Relaxed crystal structures

PuPt3 (Pm-3m), relaxed in PBE:
{"group": "Pm-3m", "cell": {"a": 4.16}, "sites": [["Pu", "1a", 0, 0, 0], ["Pt", "3c", 0, 0.5, 0.5]]}

ZrPt3 (Pm-3m), relaxed in PBE:
{"group": "Pm-3m", "cell": {"a": 4.046}, "sites": [["Zr", "1a", 0, 0, 0], ["Pt", "3c", 0, 0.5, 0.5]]}

LuPt3 (Pm-3m), relaxed in PBE:
{"group": "Pm-3m", "cell": {"a": 4.084}, "sites": [["Lu", "1a", 0, 0, 0], ["Pt", "3c", 0, 0.5, 0.5]]}

PaPt3 (Pm-3m), relaxed in PBE:
{"group": "Pm-3m", "cell": {"a": 4.188}, "sites": [["Pa", "1a", 0, 0, 0], ["Pt", "3c", 0, 0.5, 0.5]]}

ThPt3 (Pm-3m), relaxed in PBE:
{"group": "Pm-3m", "cell": {"a": 4.237}, "sites": [["Th", "1a", 0, 0, 0], ["Pt", "3c", 0, 0.5, 0.5]]}

TmPt3 (Pm-3m), relaxed in PBE:
{"group": "Pm-3m", "cell": {"a": 4.089}, "sites": [["Tm", "1a", 0, 0, 0], ["Pt", "3c", 0, 0.5, 0.5]]}

HoPt3 (Pm-3m), relaxed in PBE:
{"group": "Pm-3m", "cell": {"a": 4.108}, "sites": [["Ho", "1a", 0, 0, 0], ["Pt", "3c", 0, 0.5, 0.5]]}
